Relaxed point defects in Ni5Si (P4/mmm)

Each is one defect in a periodic cell, named by the atoms that it adds and removes. Nearby atoms may have rearranged, and its site needn't be the most stable one. Unless it was free, the lattice is the bulk crystal's, which may come from another functional.

One Ni vacancy (Ni79Si16, net moment 30.9 μB), relaxed in r2SCAN:
95
Lattice="6.9627 6.9627 0 -6.9627 6.9627 0 0 0 10.3633" pbc="T T T"
Ni -1.738 3.477 -0.001
Ni -3.486 5.225 -0.001
Ni 0.004 5.219 -0.001
Ni 3.477 5.219 -0.001
Ni -1.744 6.967 -0.001
Ni 5.225 6.967 -0.001
Ni -1.744 10.44 -0.001
Ni 0.004 12.188 -0.001
Ni 0.022 1.741 0.083
Ni 1.741 3.46 0.083
Ni -5.222 6.984 0.083
Ni -3.503 8.703 0.083
Si -0.01 3.492 1.737
Si 3.492 3.492 1.737
Ni -1.741 5.222 1.708
Ni 1.741 5.24 1.723
Ni 5.222 5.222 1.708
Si -3.471 6.953 1.737
Si 0.002 6.965 1.738
Si 3.479 6.965 1.738
Si 6.953 6.953 1.737
Ni -1.723 8.703 1.723
Ni 1.741 8.703 1.704
Ni 5.204 8.703 1.723
Si 0.002 10.442 1.738
Si 3.479 10.442 1.738
Ni 1.741 12.167 1.723
Ni 0.032 1.741 3.369
Ni 1.741 3.449 3.369
Ni -1.739 3.487 3.442
Ni -3.476 5.224 3.442
Ni -0.006 5.22 3.442
Ni 3.487 5.22 3.442
Ni -5.222 6.995 3.369
Ni -1.742 6.957 3.442
Ni 1.741 6.973 3.45
Ni 5.224 6.957 3.442
Ni -3.514 8.703 3.369
Ni 0.011 8.703 3.45
Ni 3.471 8.703 3.45
Ni -1.742 10.45 3.442
Ni 1.741 10.433 3.45
Ni -0.006 12.186 3.442
Ni 1.741 1.741 5.144
Ni 0.011 0.011 5.161
Ni -1.734 1.741 5.177
Ni -3.477 3.485 5.186
Ni 0.011 3.47 5.161
Ni 3.47 3.47 5.161
Ni -5.222 5.229 5.177
Ni -1.741 5.222 5.184
Ni 1.741 5.215 5.177
Ni 5.222 5.222 5.184
Ni -3.493 6.974 5.161
Ni -0.004 6.959 5.186
Ni 3.485 6.959 5.186
Ni -1.748 8.703 5.177
Ni 1.741 8.703 5.194
Ni -0.004 10.448 5.186
Ni 0.015 1.741 6.92
Ni -1.734 3.485 6.926
Ni 1.741 3.466 6.92
Ni -3.478 5.229 6.926
Ni -0.003 5.215 6.926
Ni 3.485 5.215 6.926
Ni -5.222 6.978 6.92
Ni -1.747 6.959 6.926
Ni 1.741 6.961 6.925
Ni 5.229 6.959 6.926
Ni -3.497 8.703 6.92
Ni -0.002 8.703 6.925
Ni 3.483 8.703 6.925
Ni -1.747 10.448 6.926
Ni 1.741 10.446 6.925
Ni -0.003 12.192 6.926
Si 0.012 0.012 8.644
Si -3.477 3.485 8.622
Si 0.012 3.47 8.644
Si 3.47 3.47 8.644
Si -3.493 6.974 8.644
Si -0.004 6.959 8.622
Si 3.485 6.959 8.622
Ni 1.741 8.703 8.641
Si -0.004 10.448 8.622
Ni -1.722 1.741 8.651
Ni 1.741 1.741 8.697
Ni -5.222 5.241 8.651
Ni -1.741 5.222 8.655
Ni 1.741 5.203 8.651
Ni 5.222 5.222 8.655
Ni -1.76 8.703 8.651
Ni 1.741 6.962 10.351
Ni -0.001 8.703 10.351
Ni 3.482 8.703 10.351
Ni 1.741 10.445 10.351

One Si vacancy (Ni80Si15, net moment 34 μB), relaxed in r2SCAN:
95
Lattice="6.9627 6.9627 0 -6.9627 6.9627 0 0 0 10.3633" pbc="T T T"
Ni 0 1.74 0
Ni -1.744 3.48 0.002
Ni 1.744 3.48 0.002
Ni -3.483 5.219 0.002
Ni 0 5.217 0.008
Ni 3.483 5.219 0.002
Ni -5.223 6.963 0
Ni -1.746 6.963 0.008
Ni 1.746 6.963 0.008
Ni 5.223 6.963 0
Ni -3.483 8.706 0.002
Ni 0 8.709 0.008
Ni 3.483 8.706 0.002
Ni -1.744 10.446 0.002
Ni 1.744 10.446 0.002
Ni 0 12.186 0
Ni -1.726 1.726 1.715
Ni 1.726 1.726 1.715
Si 0 3.447 1.737
Si -3.481 3.481 1.745
Si 3.481 3.481 1.745
Ni -5.237 5.237 1.715
Ni -1.748 5.215 1.716
Ni 1.748 5.215 1.716
Ni 5.237 5.237 1.715
Si -3.516 6.963 1.737
Si 0 6.963 1.739
Si 3.516 6.963 1.737
Ni -1.748 8.71 1.716
Ni 1.748 8.71 1.716
Si 0 10.479 1.737
Ni 0 1.726 3.446
Ni -1.74 3.473 3.436
Ni 1.74 3.473 3.436
Ni -3.489 5.222 3.436
Ni 0 5.219 3.43
Ni 3.489 5.222 3.436
Ni -5.237 6.963 3.446
Ni -1.744 6.963 3.43
Ni 1.744 6.963 3.43
Ni 5.237 6.963 3.446
Ni -3.489 8.703 3.436
Ni 0 8.707 3.43
Ni 3.489 8.703 3.436
Ni -1.74 10.452 3.436
Ni 1.74 10.452 3.436
Ni 0 12.199 3.446
Ni 0 0 5.167
Ni -1.741 1.741 5.185
Ni 1.741 1.741 5.185
Ni -3.481 3.481 5.18
Ni 0 3.47 5.173
Ni 3.481 3.481 5.18
Ni -5.221 5.221 5.185
Ni -1.739 5.224 5.178
Ni 1.739 5.224 5.178
Ni 5.221 5.221 5.185
Ni -3.492 6.963 5.173
Ni 0 6.963 5.172
Ni 3.492 6.963 5.173
Ni -1.739 8.702 5.178
Ni 1.739 8.702 5.178
Ni 0 10.455 5.173
Ni 0 1.734 6.933
Ni -1.739 3.479 6.927
Ni 1.739 3.479 6.927
Ni -3.483 5.224 6.927
Ni 0 5.22 6.914
Ni 3.483 5.224 6.927
Ni -5.228 6.963 6.933
Ni -1.743 6.963 6.914
Ni 1.743 6.963 6.914
Ni 5.228 6.963 6.933
Ni -3.483 8.702 6.927
Ni 0 8.706 6.914
Ni 3.483 8.702 6.927
Ni -1.739 10.446 6.927
Ni 1.739 10.446 6.927
Ni 0 12.191 6.933
Si -3.481 3.481 8.622
Si 0 3.478 8.632
Si 3.481 3.481 8.622
Ni -1.736 5.227 8.648
Ni 1.736 5.227 8.648
Si -3.484 6.963 8.632
Si 0 6.963 8.635
Si 3.484 6.963 8.632
Ni -1.736 8.699 8.648
Ni 1.736 8.699 8.648
Si 0 10.447 8.632
Si 0 0 8.671
Ni -1.743 1.743 8.651
Ni 1.743 1.743 8.651
Ni -5.22 5.22 8.651
Ni 5.22 5.22 8.651
